Relaxed structures: Im-3m Cr(100) on Pm-3m SrZrO3(100)

2 cells of Cr(100) on 1 of SrZrO3(100), with [01-1] along [010]; the film is strained by −0.8% and −0.8% in the plane and +0.9% along its normal. The learned potential PET-MAD placed the film on the substrate, for up to three pairs of terminations. DFT then relaxed up to 6 Å on each side of the interface, with the rest of the substrate held and the rest of the film rigid, and the same atoms of each slab alone.

The interface (Cr16O15Sr5Zr5), relaxed in r2SCAN+rVV10:
41
Lattice="4.1398 0 0 0 4.1398 0 0 0 44.8" pbc="T T F"
O 2.052 2.053 6.869
Sr 0.012 0.011 7.18
Zr 2.069 2.069 8.894
O 4.137 2.063 8.951
O 2.067 4.137 8.95
O 2.069 2.069 11.026
Sr 0 4.137 11.086
O 2.07 0 13.082
O 0 2.07 13.082
Zr 2.07 2.07 13.082
Sr 0 0 15.151
O 2.07 2.07 15.151
O 2.07 0 17.221
O 0 2.07 17.221
Zr 2.07 2.07 17.221
Sr 0 0 19.291
O 2.07 2.07 19.291
O 0.003 2.031 21.363
Zr 2.073 2.069 21.356
O 2.08 4.128 21.363
O 2.068 2.036 23.432
Sr 0.001 0.057 23.473
O 2.063 0.002 25.466
Zr 2.066 2.077 25.471
O 4.136 2.063 25.465
Cr 2.067 0.001 27.545
Cr 4.133 2.074 27.544
Cr 2.064 2.071 28.93
Cr 4.134 0.001 28.97
Cr 2.064 0.002 30.461
Cr 4.134 2.071 30.461
Cr 4.134 0.001 31.939
Cr 2.064 2.071 31.93
Cr 2.064 0.001 33.412
Cr 4.134 2.071 33.412
Cr 4.134 0.001 34.901
Cr 2.064 2.071 34.901
Cr 2.064 0.001 36.389
Cr 4.134 2.071 36.389
Cr 4.134 0.001 37.877
Cr 2.064 2.071 37.877

The strained slab of Im-3m Cr(100) alone (Cr16), relaxed in r2SCAN+rVV10:
16
Lattice="4.1398 0 0 0 4.1398 0 0 0 24" pbc="T T F"
Cr 2.063 0.001 6.805
Cr 4.133 2.071 6.805
Cr 4.133 0.001 8.281
Cr 2.063 2.071 8.281
Cr 2.063 0.001 9.777
Cr 4.133 2.071 9.777
Cr 4.133 0.001 11.262
Cr 2.063 2.071 11.262
Cr 2.063 0.001 12.744
Cr 4.133 2.071 12.744
Cr 4.133 0.001 14.232
Cr 2.063 2.071 14.232
Cr 2.063 0.001 15.721
Cr 4.133 2.071 15.721
Cr 4.133 0.001 17.209
Cr 2.063 2.071 17.209
